Relaxed structures from a DFT study of one H2O molecule in amorphous Ta3N5

They can include metastable forms, forms that only their symmetry keeps from distorting, and reference structures, such as a clean host or a free molecule. Many lattices were held, and may come from another functional. Learned potentials proposed many of the starting structures, and made any amorphous part.

A cell of the film (70 N and 42 Ta atoms), relaxed in r2SCAN+rVV10:
112
Lattice="11.1977 0.3115 -0.0733 0.3127 11.1717 0.2316 -0.0742 0.232 11.2453" pbc="T T T"
Ta 9.119 6.057 0.164
N 5.833 2.705 0.322
Ta 3.931 8.358 0.363
N 0.774 2.797 0.504
Ta 3.283 5.048 0.634
N 7.201 5.22 0.596
Ta 7.931 0.316 0.785
N 10.877 7.139 0.996
N 6.814 10.15 1.01
Ta 11.434 11.158 1.104
N 1.563 0.535 1.175
N 8.18 7.528 1.318
N 9.792 1.323 1.492
N 3.766 6.647 1.537
Ta 10.411 3.534 1.823
Ta 2.307 2.337 1.935
N 3.75 3.689 1.891
Ta 9.675 8.629 1.865
N 0.533 9.192 2.139
Ta 5.176 10.492 2.085
N 4.047 1.095 2.233
Ta 5.518 2.558 2.2
N 7.208 1.385 2.334
N 9.416 5.204 2.256
N 3.723 9.094 2.293
N 0.906 4.164 2.62
Ta 7.49 5.901 2.702
N 6.379 4.245 2.909
N 9.092 10.264 2.991
Ta 0.332 6.029 3.053
Ta 9.017 1.137 3.434
Ta 2.009 9.139 3.367
N 6.187 7.29 3.502
N 10.376 2.651 3.568
Ta 4.174 6.786 3.623
N 9.889 7.669 3.627
N 1.907 7.128 3.707
N 2.187 2.141 3.852
N 5.468 10.421 4.067
Ta 3.65 0.844 4.328
N 5.233 2.199 4.612
N 4.002 5.205 4.571
N 2.456 10.639 4.587
Ta 0.635 3.314 4.709
Ta 6.779 3.666 4.745
N 7.944 5.339 4.682
Ta 9.659 9.416 4.671
N 8.125 2.247 4.843
N 0.276 5.437 4.892
Ta 6.079 8.811 4.881
N 0.516 8.932 5.013
N 4.193 8.067 5.167
N 10.223 11.386 5.245
Ta 9.603 5.756 5.697
N 8.03 9.188 5.668
Ta 1.224 7.239 5.911
Ta 0.981 10.62 5.998
N 0.511 1.548 6.088
N 1.981 3.756 6.137
N 10.207 3.97 6.051
N 3.397 1.061 6.324
Ta 9.483 2.124 6.274
N 5.686 4.091 6.396
Ta 3.589 4.797 6.421
Ta 5.016 2.038 6.715
N 10.695 7.378 6.69
N 6.435 0.673 6.827
N 5.771 9.058 6.893
N 2.752 6.422 7.021
N 2.18 8.873 7.043
Ta 4.11 8.027 7.237
Ta 1.954 2.194 7.34
N 8.094 3.117 7.421
N 8.573 6.073 7.371
Ta 7.325 10.05 7.44
Ta 6.884 5.091 7.602
N 8.916 0.614 7.758
N 3.711 3.316 7.943
N 0.41 10.509 7.873
N 5.58 6.473 8.109
Ta 9.625 7.441 8.408
Ta 7.448 1.667 8.488
N 8.745 9.198 8.715
N 2.408 0.45 8.787
N 5.388 1.607 8.879
N 3.98 9.239 8.902
Ta 1.917 9.576 8.89
N 0.794 2.725 8.977
N 11.272 8.698 9.16
Ta 10.247 10.54 9.17
N 6.72 4.237 9.349
N 6.539 10.221 9.385
Ta 4.652 10.958 9.58
N 10.418 6.213 9.748
Ta 4.54 3.179 9.831
N 7.984 7.142 9.916
Ta 0.137 4.074 10.234
Ta 6.036 6.344 10.195
Ta 1.558 1.396 10.335
N 7.934 1.678 10.441
N 4.441 5.183 10.444
N 0.448 11.054 10.482
Ta 7.498 9.088 10.642
N 1.579 5.397 10.713
Ta 0.698 7.153 10.691
N 2.188 8.419 10.672
N 3.181 2.399 10.832
Ta 7.483 3.647 10.959
N 5.663 8.037 10.97
N 9.476 4.212 11.126
N 9.299 10.119 11.366
N 4.262 10.59 11.401

A cell of the film with one added H2O (2 H, 70 N, 1 O and 42 Ta atoms), relaxed in r2SCAN+rVV10:
115
Lattice="10.7247 0.0103 0.0659 0.0108 11.0006 0.3169 0.0662 0.3231 11.3096" pbc="T T T"
Ta 2.578 0.78 0.137
N 5.271 2.757 0.203
N 9.673 0.566 0.269
Ta 7.203 3.818 0.347
N 1.299 8.011 0.273
Ta 7.096 7.056 0.533
Ta 3.282 7.966 0.453
N 6.259 0.244 0.605
Ta 1.471 5.791 0.591
N 5.712 5.282 0.723
N 10.188 6.154 0.791
N 5.417 7.985 0.917
N 3.094 4.335 0.98
Ta 8.061 10.577 1.308
N 3.812 9.677 1.549
N 1.374 10.686 1.667
Ta 5.242 1.528 1.797
N 2.944 6.711 1.909
N 9.771 9.353 1.936
N 3.278 1.44 2.046
N 8.354 3.843 1.982
N 0.204 2.167 2.087
N 8.063 6.733 2.118
N 0.853 4.787 2.305
Ta 4.391 5.42 2.314
Ta 2.034 3.193 2.351
Ta 10.41 0.429 2.589
N 8.239 0.772 2.608
Ta 9.634 5.261 2.603
N 7.203 9.279 2.697
N 6.12 2.872 2.807
H 1.836 7.469 2.87
Ta 5.258 8.748 2.861
Ta 8.842 8.223 3.211
O 0.989 7.808 3.335
Ta 2.831 10.533 3.284
N 5.191 6.807 3.424
N 5.276 10.899 3.537
Ta 8.218 2.645 3.607
N 3.791 4.082 3.622
H 1.063 8.8 3.561
N 0.934 10.323 4.109
N 9.595 6.533 4.21
N 3.612 8.94 4.216
N 9.694 3.876 4.269
N 1.719 2.935 4.426
Ta 6.99 10.742 4.383
N 9.815 1.14 4.591
Ta 5.509 3.457 4.66
N 3.239 0.409 4.761
N 7.215 4.383 4.794
N 8.735 9.457 4.835
N 6.921 1.754 4.904
N 2.492 6.299 4.881
N 6.06 8.715 5.024
Ta 0.585 6.778 5.196
Ta 4.261 7.061 5.192
Ta 10.714 2.719 5.52
Ta 2.686 4.406 5.604
N 4.827 5.262 5.832
Ta 10.429 10.343 5.754
Ta 4.511 9.941 5.929
Ta 8.649 4.926 5.977
N 4.143 2.951 6.175
N 0.367 5.083 6.165
N 0.415 8.374 6.222
Ta 2.793 1.423 6.28
Ta 7.542 8.635 6.43
N 6.412 10.659 6.425
N 8.096 6.806 6.544
N 8.963 2.933 6.688
N 0.749 0.475 6.758
Ta 7.318 1.278 6.869
N 1.569 3.002 6.934
N 4.089 8.21 6.869
N 9.141 9.716 7.388
Ta 5.237 4.395 7.64
N 3.755 11.061 7.607
N 6.204 2.474 7.743
N 7.247 4.674 7.731
N 2.627 5.54 7.698
Ta 0.899 4.423 8.179
N 8.733 1.018 8.316
N 6.948 8.475 8.325
Ta 10.654 8.601 8.298
N 9.705 4.949 8.361
Ta 7.415 6.52 8.534
Ta 3.437 7.1 8.492
Ta 10.656 0.772 8.595
N 1.906 8.606 8.648
Ta 8.629 3.229 8.732
N 5.316 6.166 8.722
N 9.405 7.437 9.119
N 4.337 3.574 9.217
Ta 8.033 9.939 9.215
Ta 2.966 10.224 9.164
N 10.746 2.619 9.257
N 6.471 11.094 9.422
Ta 5.598 2.011 9.672
N 10.141 9.987 9.791
N 4.223 9.022 9.99
N 1.025 5.253 10.11
N 4.17 0.674 10.24
N 7.375 2.703 10.211
N 1.564 11.183 10.234
Ta 9.857 5.86 10.302
N 7.67 5.937 10.52
N 3.269 6.595 10.525
Ta 4.34 4.87 10.73
N 9.231 4.011 10.875
Ta 5.584 10.122 11.028
N 7.63 9.299 11.111
N 1.794 2.759 11.313
Ta 10.542 2.665 11.383
Ta 0.383 9.948 11.586

A cell of the film with one added H2O (2 H, 70 N, 1 O and 42 Ta atoms), relaxed in r2SCAN+rVV10:
115
Lattice="10.7247 0.0103 0.0659 0.0108 11.0006 0.3169 0.0662 0.3231 11.3096" pbc="T T T"
N 1.672 2.373 0.126
Ta 2.595 0.685 0.195
N 9.664 0.528 0.327
N 5.514 2.865 0.296
Ta 7.267 3.928 0.349
N 9.396 3.962 0.272
Ta 0.304 9.612 0.316
Ta 1.531 5.864 0.513
Ta 7.123 7.107 0.528
Ta 3.337 8.026 0.47
N 6.343 0.306 0.553
N 10.31 6.435 0.688
N 5.769 5.401 0.788
N 3.186 4.319 0.888
N 5.448 8.077 0.881
Ta 8.063 10.559 1.347
N 3.779 9.73 1.564
N 1.342 10.638 1.719
Ta 5.195 1.488 1.751
N 2.986 6.721 1.851
N 9.802 9.317 1.978
N 3.245 1.425 2.077
N 0.845 4.76 2.071
N 8.092 6.713 2.089
N 0.177 2.154 2.151
Ta 2.043 3.204 2.243
N 7.977 3.946 2.164
Ta 9.603 5.202 2.3
Ta 4.382 5.456 2.329
Ta 10.395 0.425 2.643
N 8.234 0.768 2.676
N 7.19 9.262 2.687
Ta 5.247 8.781 2.849
N 5.959 2.679 2.959
Ta 8.905 8.205 3.222
Ta 2.756 10.484 3.337
N 5.226 6.822 3.414
N 5.255 10.862 3.541
Ta 8.056 2.648 3.635
N 3.76 4.097 3.617
N 10.067 6.686 3.789
N 0.917 10.294 4.148
N 9.535 4.006 4.165
N 3.584 8.916 4.23
N 1.662 3.076 4.284
Ta 6.962 10.708 4.396
N 9.864 1.11 4.676
Ta 5.348 3.371 4.703
N 3.19 0.404 4.816
N 7.035 4.319 4.832
N 2.442 6.306 4.8
N 8.724 9.431 4.837
N 6.863 1.665 4.96
N 6.03 8.693 5.019
Ta 4.244 7.058 5.147
Ta 0.587 6.731 5.212
Ta 10.657 2.82 5.278
Ta 2.611 4.4 5.569
N 4.73 5.255 5.839
Ta 10.444 10.276 5.778
Ta 8.494 4.85 5.938
Ta 4.479 9.915 5.949
N 0.287 5.09 6.18
N 0.413 8.358 6.203
N 4.036 2.924 6.261
Ta 2.724 1.35 6.359
N 8.15 6.783 6.441
Ta 7.524 8.604 6.411
N 6.368 10.576 6.458
N 8.89 2.907 6.564
N 1.324 2.902 6.744
Ta 7.255 1.195 6.885
N 4.081 8.162 6.856
N 0.867 11.141 7.296
N 9.108 9.647 7.369
Ta 5.275 4.392 7.615
N 7.249 4.691 7.665
N 2.606 5.418 7.652
N 3.76 11.016 7.65
N 6.276 2.488 7.811
N 8.776 0.949 8.199
Ta 0.893 4.324 8.173
N 6.974 8.419 8.334
Ta 10.663 8.601 8.262
Ta 3.448 6.979 8.414
N 9.659 4.873 8.486
Ta 7.505 6.5 8.508
Ta 8.634 3.17 8.552
N 1.909 8.436 8.583
Ta 10.666 0.726 8.671
N 5.345 6.171 8.66
O 2.293 2.945 8.987
H 3.279 3.227 8.997
N 9.441 7.404 9.048
Ta 2.779 10.103 9.062
Ta 8.06 9.913 9.194
N 10.548 2.63 9.339
N 4.605 3.631 9.338
N 6.499 11.113 9.395
Ta 5.837 2.061 9.819
N 10.12 9.962 9.808
H 2.093 2.913 10.005
N 4.165 9.208 10.004
N 1.051 5.281 10.078
N 7.664 2.802 10.236
Ta 9.908 5.891 10.331
N 1.577 11.176 10.267
N 4.303 0.896 10.475
N 7.709 5.982 10.499
N 3.35 6.659 10.459
Ta 4.476 5.023 10.758
Ta 5.61 10.184 10.985
N 7.668 9.339 11.108
Ta 10.489 2.659 11.418
N 1.469 8.42 11.472

A cell of the film (70 N and 42 Ta atoms), relaxed in r2SCAN+rVV10:
112
Lattice="10.7247 0.0103 0.0659 0.0108 11.0006 0.3169 0.0662 0.3231 11.3096" pbc="T T T"
Ta 2.579 0.771 0.143
N 5.239 2.742 0.214
N 9.671 0.598 0.274
N 1.285 7.998 0.271
Ta 7.2 3.803 0.375
Ta 3.267 7.942 0.486
N 6.236 0.261 0.582
Ta 1.473 5.779 0.571
Ta 7.103 7.052 0.582
N 5.72 5.272 0.726
N 10.184 6.152 0.76
N 5.414 7.97 0.929
N 3.107 4.317 0.971
Ta 8.037 10.619 1.308
N 3.811 9.675 1.544
N 1.364 10.676 1.65
Ta 5.242 1.522 1.815
N 2.959 6.679 1.885
N 9.766 9.381 1.908
N 3.271 1.419 2.049
N 8.416 3.833 1.972
N 0.243 2.147 2.102
N 0.844 4.732 2.224
N 8.073 6.728 2.186
Ta 2.064 3.166 2.346
Ta 4.396 5.413 2.312
Ta 10.4 0.421 2.588
N 8.219 0.795 2.604
Ta 9.688 5.303 2.582
N 7.179 9.312 2.679
N 6.141 2.903 2.791
Ta 5.25 8.757 2.862
Ta 8.877 8.277 3.188
Ta 2.765 10.473 3.29
N 5.206 6.802 3.42
Ta 8.222 2.693 3.628
N 3.789 4.077 3.625
N 5.271 10.9 3.556
N 10.084 6.819 3.908
N 0.898 10.309 4.097
N 3.598 8.926 4.217
N 9.682 3.958 4.322
N 1.709 2.958 4.428
Ta 6.991 10.754 4.387
N 9.8 1.168 4.56
Ta 5.524 3.455 4.662
N 3.197 0.397 4.75
N 7.225 4.366 4.842
N 2.495 6.326 4.827
N 8.721 9.468 4.83
N 6.919 1.749 4.911
N 6.038 8.69 5.036
Ta 4.296 7.071 5.185
Ta 0.672 6.819 5.277
Ta 10.696 2.683 5.484
Ta 2.701 4.412 5.595
N 4.821 5.263 5.836
Ta 10.437 10.293 5.751
Ta 4.498 9.947 5.922
Ta 8.659 4.852 6.128
N 4.135 2.95 6.171
N 0.288 5.196 6.215
Ta 2.765 1.424 6.265
N 0.475 8.467 6.263
Ta 7.54 8.612 6.423
N 6.406 10.649 6.423
N 8.128 6.779 6.51
N 0.708 0.536 6.728
N 8.974 2.88 6.724
Ta 7.325 1.253 6.883
N 1.552 3.041 6.91
N 4.084 8.213 6.867
N 9.12 9.709 7.392
Ta 5.226 4.367 7.643
N 3.732 11.064 7.593
N 2.606 5.557 7.664
N 6.207 2.448 7.76
N 7.238 4.643 7.77
Ta 0.877 4.437 8.174
N 9.66 4.929 8.35
N 6.938 8.45 8.306
Ta 10.649 8.615 8.326
N 8.72 0.992 8.362
Ta 3.423 7.108 8.49
Ta 10.662 0.788 8.594
Ta 7.393 6.507 8.551
N 5.309 6.147 8.721
N 1.904 8.599 8.668
Ta 8.619 3.18 8.793
N 9.391 7.435 9.112
N 4.33 3.56 9.218
Ta 8.022 9.919 9.223
Ta 2.986 10.225 9.171
N 10.733 2.624 9.268
N 6.459 11.069 9.428
Ta 5.583 1.984 9.691
N 10.133 9.991 9.788
N 4.234 8.999 9.982
N 1.011 5.244 10.086
N 4.148 0.642 10.216
N 1.559 11.177 10.22
N 7.354 2.672 10.257
Ta 9.837 5.859 10.284
N 7.66 5.952 10.533
N 3.261 6.584 10.51
Ta 4.347 4.869 10.725
N 9.204 4.005 10.842
Ta 5.567 10.091 11.034
N 7.618 9.274 11.115
N 1.789 2.744 11.293
Ta 10.541 2.692 11.43
Ta 0.391 9.946 11.57

A cell of the film (70 N and 42 Ta atoms), relaxed in r2SCAN+rVV10:
112
Lattice="11.3758 0.2414 0.0358 0.2386 11.1395 0.1394 0.037 0.1371 11.4071" pbc="T T T"
N 6.379 9.227 0.251
N 1.236 4.589 0.404
N 2.96 8.19 0.404
N 11.339 1.881 0.598
N 6.715 5.014 1.01
N 3.867 4.485 1.069
N 9.056 7.044 1.087
Ta 1.68 1.128 1.2
Ta 10.874 7.381 1.151
N 5.184 7.221 1.361
N 10.026 4.335 1.51
N 8.071 1.684 1.837
Ta 9.635 10.571 1.814
N 10.977 9.177 1.86
Ta 8.272 5.503 1.978
Ta 2.111 4.64 2.124
Ta 3.465 8.055 2.243
Ta 6.476 8.484 2.297
N 8.098 9.687 2.303
N 2.238 2.639 2.392
Ta 5.145 5.465 2.462
N 0.256 5.917 2.499
N 1.29 0.234 2.893
N 3.092 6.219 2.858
N 4.811 9.421 2.862
N 7.133 6.617 3.167
N 5.807 3.749 3.377
N 1.924 8.564 3.37
Ta 7.296 2.45 3.455
Ta 10.675 4.321 3.473
N 8.606 4.072 3.579
N 10.027 11.061 3.701
Ta 0.502 9.901 3.813
Ta 1.167 6.899 4.015
N 6.531 0.556 4.081
N 1.28 4.356 4.145
Ta 1.776 2.011 4.182
N 11.03 2.512 4.293
Ta 8.07 10.294 4.339
N 5 6.223 4.531
N 6.786 8.862 4.504
N 3.323 0.655 4.634
Ta 4.955 10.482 4.649
N 11.019 8.203 4.84
N 3.421 3.206 4.989
N 10.096 5.496 5.037
N 8.333 2.205 5.242
Ta 5.162 4.129 5.337
Ta 6.923 6.933 5.252
Ta 10.028 1.046 5.38
N 0.603 10.614 5.611
Ta 8.705 4.107 5.729
N 2.075 6.53 5.665
N 3.975 9.086 5.651
N 7.041 4.975 5.833
Ta 3.92 7.195 5.943
Ta 2.149 4.522 5.99
N 5.628 2.423 6.078
N 8.757 10.869 6.103
Ta 10.256 7.063 6.185
Ta 3.809 1.554 6.407
N 1.742 2.38 6.498
Ta 7.034 1.009 6.564
N 8.402 7.444 6.622
N 5.533 10.961 6.587
N 3.983 5.067 6.849
N 5.809 7.313 6.93
N 10.65 1.41 7.212
N 9.876 3.942 7.336
N 0.815 4.809 7.383
Ta 0.965 10.999 7.519
N 2.959 11.045 7.518
Ta 4.327 9.588 7.671
N 7.46 2.794 7.873
Ta 0.379 2.856 7.864
N 11.101 7.372 7.971
N 3.473 7.782 7.954
Ta 7.204 7.5 8.328
N 7.009 0.436 8.429
N 4.299 1.692 8.514
Ta 4.089 6.012 8.626
Ta 8.756 3.981 8.92
N 1.08 1.193 8.984
N 5.928 9.224 9.001
N 7.649 5.707 9.059
N 0.265 9.902 9.055
Ta 6.141 2.163 9.217
Ta 0.662 5.603 9.207
Ta 10.498 8.568 9.289
N 8.556 8.772 9.353
Ta 2.941 0.762 9.534
N 1.192 3.622 9.604
N 4.808 4.172 9.697
N 2.593 5.828 9.738
N 3.601 9.885 9.777
N 5.499 6.861 9.871
N 9.875 2.549 9.988
N 10.275 5.247 9.968
Ta 7.308 10.226 9.986
Ta 10.976 0.932 10.376
N 7.374 3.398 10.437
Ta 6.346 5.113 10.515
Ta 1.866 9.19 10.537
N 0.305 7.596 10.636
N 6.533 0.93 10.814
Ta 3.024 3.983 10.771
Ta 4.937 8.489 10.83
N 3.05 1.948 11.116
N 9.512 11.182 11.21
Ta 10.993 3.976 11.297
Ta 8.144 1.787 11.354
N 1.551 10.809 11.402

A cell of the film with one added H2O (2 H, 70 N, 1 O and 42 Ta atoms), relaxed in r2SCAN+rVV10:
115
Lattice="11.3758 0.2414 0.0358 0.2386 11.1395 0.1394 0.037 0.1371 11.4071" pbc="T T T"
N 6.364 9.237 0.278
N 1.222 4.632 0.39
N 2.969 8.199 0.414
N 0.106 1.656 0.518
H 4.595 0.589 0.749
N 6.704 5.01 1.009
N 3.86 4.489 1.068
N 9.052 7.019 1.08
Ta 10.872 7.355 1.14
Ta 1.854 1.075 1.231
O 3.866 0.222 1.293
N 5.195 7.21 1.381
N 10.024 4.308 1.52
N 8.051 1.706 1.84
Ta 9.65 10.543 1.812
N 10.984 9.15 1.855
Ta 8.272 5.482 1.981
H 4.453 10.582 2.007
Ta 2.089 4.638 2.119
Ta 3.475 8.018 2.249
Ta 6.513 8.442 2.324
N 8.11 9.664 2.309
N 2.258 2.642 2.384
Ta 5.115 5.413 2.411
N 0.239 5.907 2.51
N 1.302 0.239 2.901
N 3.07 6.203 2.857
N 4.832 9.388 2.9
N 7.184 6.617 3.184
N 5.807 3.741 3.37
N 1.937 8.567 3.372
Ta 7.285 2.443 3.473
Ta 10.664 4.311 3.484
N 8.603 4.063 3.596
N 10.037 11.058 3.692
Ta 0.509 9.898 3.822
Ta 1.163 6.904 4.01
N 6.539 0.542 4.065
N 1.273 4.346 4.142
Ta 1.777 2.013 4.18
N 11.035 2.504 4.29
Ta 8.079 10.287 4.343
N 5 6.233 4.514
N 6.796 8.855 4.514
N 3.335 0.653 4.632
Ta 4.973 10.479 4.702
N 11.018 8.203 4.837
N 3.421 3.212 4.981
N 10.086 5.485 5.055
N 8.337 2.198 5.254
Ta 5.161 4.13 5.324
Ta 6.923 6.92 5.256
Ta 10.031 1.044 5.378
N 0.603 10.608 5.612
N 2.078 6.533 5.654
N 3.97 9.089 5.665
Ta 8.695 4.098 5.75
N 7.033 4.975 5.838
Ta 3.927 7.19 5.93
N 5.643 2.419 6.04
Ta 2.146 4.527 5.984
N 8.758 10.867 6.108
Ta 10.248 7.063 6.182
Ta 3.814 1.566 6.398
N 1.741 2.383 6.482
Ta 7.049 1.015 6.586
N 8.396 7.451 6.63
N 5.553 10.962 6.605
N 3.982 5.073 6.839
N 5.801 7.304 6.943
N 10.649 1.418 7.198
N 9.867 3.936 7.353
N 0.805 4.814 7.368
Ta 0.965 11.006 7.518
N 2.963 11.056 7.518
Ta 4.326 9.578 7.686
Ta 0.375 2.865 7.849
N 7.446 2.81 7.871
N 11.082 7.361 7.97
N 3.466 7.794 7.951
Ta 7.205 7.507 8.333
N 7.034 0.455 8.464
N 4.314 1.71 8.472
Ta 4.097 6.023 8.612
N 1.067 1.206 8.973
Ta 8.769 3.994 8.952
N 5.933 9.23 9.009
N 0.284 9.884 9.023
N 7.649 5.717 9.065
Ta 6.129 2.187 9.216
Ta 0.636 5.613 9.201
Ta 10.499 8.577 9.283
N 8.555 8.782 9.368
Ta 2.938 0.774 9.482
N 1.181 3.645 9.585
N 4.805 4.193 9.681
N 2.578 5.855 9.694
N 3.611 9.892 9.774
N 5.494 6.87 9.88
N 9.854 2.552 10.018
N 10.262 5.236 9.975
Ta 7.302 10.227 10.001
Ta 11 0.967 10.413
N 7.364 3.399 10.439
Ta 6.341 5.122 10.51
Ta 1.875 9.19 10.524
N 0.296 7.595 10.626
Ta 2.985 4.021 10.728
N 6.468 0.94 10.848
Ta 4.932 8.493 10.841
N 3.031 2.041 10.981
N 9.516 11.201 11.236
Ta 11.003 3.955 11.316
Ta 8.116 1.773 11.365
N 1.561 10.798 11.38

A cell of the film with one added H2O (2 H, 70 N, 1 O and 42 Ta atoms), relaxed in r2SCAN+rVV10:
115
Lattice="11.3758 0.2414 0.0358 0.2386 11.1395 0.1394 0.037 0.1371 11.4071" pbc="T T T"
N 6.368 9.26 0.262
N 1.26 4.548 0.41
N 2.956 8.203 0.415
N 11.356 1.901 0.567
N 6.724 4.974 1.033
H 5.719 1.306 1.06
N 3.887 4.439 1.074
N 9.05 7.059 1.112
Ta 1.681 1.146 1.191
Ta 10.864 7.437 1.173
N 5.19 7.232 1.346
N 10.029 4.341 1.482
H 4.855 2.48 1.732
N 8.239 1.598 1.805
Ta 9.59 10.631 1.836
O 5.505 1.77 1.917
N 10.968 9.233 1.879
Ta 8.269 5.496 1.985
Ta 2.129 4.63 2.13
Ta 3.469 8.053 2.251
Ta 6.481 8.48 2.309
N 8.082 9.701 2.322
N 2.268 2.626 2.411
Ta 5.174 5.503 2.529
N 0.266 5.93 2.474
N 3.115 6.209 2.848
N 1.276 0.239 2.883
N 4.815 9.412 2.879
N 7.103 6.602 3.172
Ta 7.21 2.375 3.329
N 5.797 3.826 3.434
Ta 10.663 4.307 3.448
N 1.919 8.556 3.376
N 8.557 4.001 3.512
N 10.013 11.032 3.744
Ta 0.506 9.914 3.79
Ta 1.147 6.901 4.016
N 6.553 0.513 4.138
N 1.266 4.349 4.132
Ta 1.767 2.004 4.195
N 11.017 2.503 4.285
Ta 8.09 10.254 4.39
N 6.784 8.836 4.517
N 3.318 0.653 4.64
N 4.996 6.253 4.558
Ta 4.95 10.481 4.654
N 10.997 8.142 4.868
N 3.408 3.205 5.013
N 10.028 5.466 4.964
N 8.286 2.164 5.166
Ta 6.932 6.929 5.278
Ta 10.006 1.051 5.374
Ta 5.166 4.133 5.362
N 0.602 10.615 5.605
Ta 8.666 4.057 5.667
N 2.081 6.528 5.652
N 3.973 9.092 5.668
N 7.033 4.966 5.842
Ta 2.136 4.525 5.98
Ta 3.911 7.202 5.964
N 5.615 2.416 6.082
Ta 10.269 6.981 6.209
N 8.759 10.853 6.15
Ta 3.803 1.557 6.414
N 1.719 2.384 6.496
Ta 7.028 1 6.556
N 8.424 7.413 6.641
N 5.529 10.962 6.599
N 3.965 5.075 6.863
N 5.819 7.312 6.946
N 10.639 1.41 7.213
N 9.846 3.95 7.28
N 0.749 4.839 7.335
Ta 0.96 11.008 7.504
N 2.958 11.054 7.529
Ta 4.328 9.596 7.684
Ta 0.353 2.868 7.85
N 7.459 2.795 7.852
N 11.109 7.404 7.983
N 3.48 7.789 7.973
Ta 7.211 7.505 8.344
N 6.996 0.454 8.452
N 4.3 1.708 8.521
Ta 4.104 6.013 8.638
Ta 8.754 3.993 8.888
N 1.082 1.211 8.973
N 5.931 9.23 9.01
N 7.658 5.713 9.066
N 0.274 9.92 9.058
Ta 6.149 2.181 9.21
Ta 0.663 5.62 9.174
Ta 10.499 8.591 9.3
N 8.554 8.787 9.361
Ta 2.94 0.771 9.525
N 1.205 3.64 9.562
N 4.829 4.181 9.7
N 2.596 5.829 9.733
N 3.607 9.898 9.789
N 10.289 5.252 9.93
N 5.521 6.868 9.879
N 9.892 2.557 9.958
Ta 7.304 10.234 9.998
Ta 11.004 0.921 10.352
N 7.394 3.41 10.418
Ta 6.358 5.118 10.53
Ta 1.871 9.196 10.542
N 0.297 7.619 10.655
Ta 3.031 3.987 10.774
Ta 4.941 8.495 10.842
N 6.547 0.966 10.852
N 3.069 1.947 11.124
N 9.528 11.182 11.187
Ta 8.221 1.796 11.311
Ta 11.004 3.986 11.274
N 1.552 10.82 11.401
